Relaxed surfaces of Mg2NiH4 (C2/c)

Miller indices refer to the conventional cell with roughly a = 14.3 Å, b = 6.4 Å, c = 6.4 Å, beta = 113.4°. A slab's termination, or an adsorbate's site, needn't be the most stable one. Unless it was free, the lattice is the bulk crystal's, which may come from another functional.

A (111) slab with CO added as an adsorbate (1 C, 48 H, 24 Mg, 12 Ni and 1 O atoms), relaxed in r2SCAN with the first 42 atoms held:
86
Lattice="7.803 0 0 -0.2359 9.0314 0 0 0 24.3812" pbc="T T F"
H 4.203 1.978 5.89
H 6.863 3.169 5.935
H 3.661 8.645 5.893
H 4.436 6.015 6.009
H 2.237 5.057 6.084
Mg 6.086 1.195 6.223
H 0.023 6.384 6.195
H 6.455 8.383 6.322
Mg 1.939 7.651 6.401
H 2.084 1.025 6.52
Mg 2.533 3.124 6.472
Mg 6.04 5.146 6.646
Ni 3.606 0.859 6.789
Ni 3.396 5.481 7.04
Ni 7.323 7.419 7.234
Ni 7.256 3.036 7.451
Mg 4.729 7.721 7.474
H 0.976 3.141 7.716
H 3.74 4.256 7.91
H 2.91 6.625 7.931
H 6.828 1.685 8.039
Mg 0.91 5.25 7.979
H 0.691 7.989 8.048
H 4.136 0.625 8.208
Mg 0.951 0.941 8.172
H 6.365 6.714 8.205
H 6.581 4.083 8.337
Mg 4.851 2.678 8.465
Mg 3.506 5.635 9.685
H 4.343 7.692 9.712
H 2.034 1.614 9.773
H 1.727 4.317 9.777
Mg 7.414 7.412 9.871
H 7.679 0.382 10.104
Mg 7.448 3.124 10.097
H 5.427 1.557 10.155
H 4.13 3.703 10.201
H 1.546 6.737 10.294
Mg 3.615 0.455 10.404
H 7.347 5.248 10.393
Ni 1.054 5.34 10.691
Ni 1.091 0.999 10.822
Ni 4.947 2.7 11.061
Ni 4.727 7.382 11.186
Mg 2.414 3.212 11.473
H 6.235 7.473 11.468
H 4.217 5.998 11.601
H 1.899 0.025 11.732
H 0.575 2.134 11.71
Mg 6.377 0.554 11.804
H 6.153 3.296 11.81
Mg 6.12 5.291 11.944
H 3.999 2.048 12.08
H 4.07 8.408 12.106
H 1.466 5.021 12.16
Mg 2.295 7.117 12.202
Mg 1.132 1.061 13.439
H 7.023 6.065 13.528
H 6.996 8.592 13.549
H 1.975 3.041 13.564
Mg 5.034 2.746 13.707
H 6.974 1.987 13.914
H 5.012 4.842 13.88
H 2.966 6.049 13.927
Mg 4.937 7.392 13.923
H 1.938 8.359 14.043
H 5.052 0.506 14.123
Mg 1.132 4.962 14.209
Ni 6.561 0.616 14.434
H 7.291 4.05 14.517
Ni 6.302 5.195 14.714
Ni 2.434 7.137 14.848
Ni 2.386 2.75 15.016
Mg -0.111 7.615 15.223
Mg 3.551 0.504 15.379
H 3.895 2.678 15.366
H 6.094 6.522 15.531
H 1.777 1.501 15.686
Mg 3.694 4.954 15.692
Mg 7.707 2.507 15.797
H 3.61 7.569 15.778
H 6.979 0.456 15.942
H 1.42 6.56 15.872
H 1.842 3.873 15.953
C 5.7 4.355 16.335
O 6.386 3.551 16.957

A (111) slab with CO added as an adsorbate (1 C, 48 H, 24 Mg, 12 Ni and 1 O atoms), relaxed in r2SCAN with the first 42 atoms held:
86
Lattice="7.803 0 0 -0.2359 9.0314 0 0 0 24.3812" pbc="T T F"
H 4.203 1.978 5.89
H 6.863 3.169 5.935
H 3.661 8.645 5.893
H 4.436 6.015 6.009
H 2.237 5.057 6.084
Mg 6.086 1.195 6.223
H 0.023 6.384 6.195
H 6.455 8.383 6.322
Mg 1.939 7.651 6.401
H 2.084 1.025 6.52
Mg 2.533 3.124 6.472
Mg 6.04 5.146 6.646
Ni 3.606 0.859 6.789
Ni 3.396 5.481 7.04
Ni 7.323 7.419 7.234
Ni 7.256 3.036 7.451
Mg 4.729 7.721 7.474
H 0.976 3.141 7.716
H 3.74 4.256 7.91
H 2.91 6.625 7.931
H 6.828 1.685 8.039
Mg 0.91 5.25 7.979
H 0.691 7.989 8.048
H 4.136 0.625 8.208
Mg 0.951 0.941 8.172
H 6.365 6.714 8.205
H 6.581 4.083 8.337
Mg 4.851 2.678 8.465
Mg 3.506 5.635 9.685
H 4.343 7.692 9.712
H 2.034 1.614 9.773
H 1.727 4.317 9.777
Mg 7.414 7.412 9.871
H 7.679 0.382 10.104
Mg 7.448 3.124 10.097
H 5.427 1.557 10.155
H 4.13 3.703 10.201
H 1.546 6.737 10.294
Mg 3.615 0.455 10.404
H 7.347 5.248 10.393
Ni 1.054 5.34 10.691
Ni 1.091 0.999 10.822
Ni 4.941 2.691 11.061
Ni 4.736 7.382 11.188
Mg 2.417 3.23 11.474
H 6.245 7.472 11.485
H 4.239 5.986 11.584
H 0.598 2.131 11.726
H 1.665 9.029 11.692
Mg 6.382 0.563 11.786
H 6.16 3.3 11.779
Mg 6.169 5.307 11.995
H 4.002 2.083 12.116
H 4.062 8.403 12.102
H 1.443 5.017 12.169
Mg 2.279 7.089 12.198
Mg 1.167 1.029 13.426
H 7.028 8.651 13.531
Mg 5.102 2.753 13.718
H 1.938 3.058 13.666
H 7.214 6.031 13.658
H 5.087 4.739 13.813
H 7.017 2.006 13.905
H 2.866 6.074 13.937
Mg 4.882 7.458 13.89
H 1.999 8.444 13.994
H 5.058 0.542 14.136
Ni 6.572 0.639 14.438
Mg 1.05 4.963 14.382
Ni 6.259 5.313 14.623
Ni 2.395 7.214 14.839
Ni 2.435 2.811 15.098
Mg 7.562 7.558 15.218
Mg 3.52 0.544 15.389
H 3.959 2.671 15.375
H 7.17 4.286 15.401
Mg 3.842 5.063 15.47
H 5.781 6.292 15.722
Mg -0.051 2.43 15.762
H 3.559 7.64 15.787
H 6.952 0.429 15.946
H 1.356 6.679 15.873
H 1.855 1.651 15.953
H 2.111 4.048 15.994
C 7.445 3.289 17.861
O 7.365 3.881 18.817

A (111) slab (48 H, 24 Mg and 12 Ni atoms), relaxed in r2SCAN with the first 42 atoms held:
84
Lattice="7.803 0 0 -0.2359 9.0314 0 0 0 24.3812" pbc="T T F"
H 4.203 1.978 5.89
H 6.863 3.169 5.935
H 3.661 8.645 5.893
H 4.436 6.015 6.009
H 2.237 5.057 6.084
Mg 6.086 1.195 6.223
H 0.023 6.384 6.195
H 6.455 8.383 6.322
Mg 1.939 7.651 6.401
H 2.084 1.025 6.52
Mg 2.533 3.124 6.472
Mg 6.04 5.146 6.646
Ni 3.606 0.859 6.789
Ni 3.396 5.481 7.04
Ni 7.323 7.419 7.234
Ni 7.256 3.036 7.451
Mg 4.729 7.721 7.474
H 0.976 3.141 7.716
H 3.74 4.256 7.91
H 2.91 6.625 7.931
H 6.828 1.685 8.039
Mg 0.91 5.25 7.979
H 0.691 7.989 8.048
H 4.136 0.625 8.208
Mg 0.951 0.941 8.172
H 6.365 6.714 8.205
H 6.581 4.083 8.337
Mg 4.851 2.678 8.465
Mg 3.506 5.635 9.685
H 4.343 7.692 9.712
H 2.034 1.614 9.773
H 1.727 4.317 9.777
Mg 7.414 7.412 9.871
H 7.679 0.382 10.104
Mg 7.448 3.124 10.097
H 5.427 1.557 10.155
H 4.13 3.703 10.201
H 1.546 6.737 10.294
Mg 3.615 0.455 10.404
H 7.347 5.248 10.393
Ni 1.054 5.34 10.691
Ni 1.091 0.999 10.822
Ni 4.938 2.69 11.059
Ni 4.739 7.38 11.19
Mg 2.413 3.234 11.478
H 6.249 7.471 11.488
H 4.247 5.982 11.587
H 0.601 2.132 11.725
H 1.666 9.021 11.683
Mg 6.383 0.565 11.784
H 6.154 3.305 11.777
Mg 6.181 5.307 12.01
H 3.995 2.075 12.107
H 4.065 8.402 12.103
H 1.451 5.029 12.169
Mg 2.287 7.084 12.198
Mg 1.176 1.013 13.418
H 7.009 8.632 13.543
Mg 5.075 2.745 13.71
H 1.896 3.072 13.668
H 7.233 6.001 13.675
H 7.004 1.999 13.84
H 5.104 4.728 13.833
H 2.885 6.091 13.949
Mg 4.884 7.467 13.902
H 2.034 8.457 13.979
H 5.051 0.546 14.16
Ni 6.572 0.649 14.429
Mg 1.064 4.997 14.41
Ni 6.274 5.297 14.648
Ni 2.398 7.232 14.842
Ni 2.422 2.826 15.086
Mg 7.558 7.573 15.237
Mg 3.497 0.56 15.406
H 3.943 2.662 15.364
Mg 3.854 5.064 15.48
H 7.139 4.34 15.568
Mg -0.064 2.496 15.657
H 5.77 6.337 15.681
H 3.556 7.66 15.796
H 6.966 0.516 15.944
H 1.357 6.698 15.873
H 1.819 1.697 15.966
H 2.129 4.065 15.99

A (111) slab (48 H, 24 Mg and 12 Ni atoms), relaxed in HSE06+D4 with the first 42 atoms held:
84
Lattice="7.803 0 0 -0.2359 9.0314 0 0 0 24.3812" pbc="T T F"
H 4.203 1.978 5.89
H 6.863 3.169 5.935
H 3.661 8.645 5.893
H 4.436 6.015 6.009
H 2.237 5.057 6.084
Mg 6.086 1.195 6.223
H 0.023 6.384 6.195
H 6.455 8.383 6.322
Mg 1.939 7.651 6.401
H 2.084 1.025 6.52
Mg 2.533 3.124 6.472
Mg 6.04 5.146 6.646
Ni 3.606 0.859 6.789
Ni 3.396 5.481 7.04
Ni 7.323 7.419 7.234
Ni 7.256 3.036 7.451
Mg 4.729 7.721 7.474
H 0.976 3.141 7.716
H 3.74 4.256 7.91
H 2.91 6.625 7.931
H 6.828 1.685 8.039
Mg 0.91 5.25 7.979
H 0.691 7.989 8.048
H 4.136 0.625 8.208
Mg 0.951 0.941 8.172
H 6.365 6.714 8.205
H 6.581 4.083 8.337
Mg 4.851 2.678 8.465
Mg 3.506 5.635 9.685
H 4.343 7.692 9.712
H 2.034 1.614 9.773
H 1.727 4.317 9.777
Mg 7.414 7.412 9.871
H 7.679 0.382 10.104
Mg 7.448 3.124 10.097
H 5.427 1.557 10.155
H 4.13 3.703 10.201
H 1.546 6.737 10.294
Mg 3.615 0.455 10.404
H 7.347 5.248 10.393
Ni 1.054 5.34 10.691
Ni 1.091 0.999 10.822
Ni 4.939 2.689 11.064
Ni 4.743 7.377 11.191
Mg 2.415 3.232 11.474
H 6.263 7.463 11.495
H 4.243 5.972 11.597
H 0.582 2.14 11.721
H 1.674 9.021 11.681
Mg 6.383 0.566 11.765
H 6.173 3.293 11.782
Mg 6.176 5.296 11.982
H 3.992 2.057 12.116
H 4.078 8.421 12.104
H 1.454 5.013 12.172
Mg 2.287 7.087 12.183
Mg 1.185 1.016 13.39
H 7.033 8.62 13.492
H 1.871 3.057 13.64
H 7.232 6.014 13.621
Mg 5.09 2.748 13.685
H 7.015 2.008 13.784
H 5.085 4.733 13.784
H 2.911 6.086 13.917
Mg 4.892 7.461 13.87
H 2.044 8.473 13.949
H 5.058 0.54 14.101
Ni 6.588 0.648 14.379
Mg 1.064 4.992 14.374
Ni 6.272 5.299 14.602
Ni 2.406 7.233 14.811
Ni 2.438 2.821 15.057
Mg 7.563 7.574 15.191
Mg 3.506 0.556 15.346
H 3.97 2.648 15.331
Mg 3.859 5.065 15.431
H 7.13 4.311 15.523
Mg -0.041 2.479 15.606
H 5.766 6.357 15.633
H 1.346 6.7 15.842
H 3.571 7.672 15.77
H 6.985 0.516 15.905
H 1.821 1.672 15.919
H 2.148 4.073 15.96
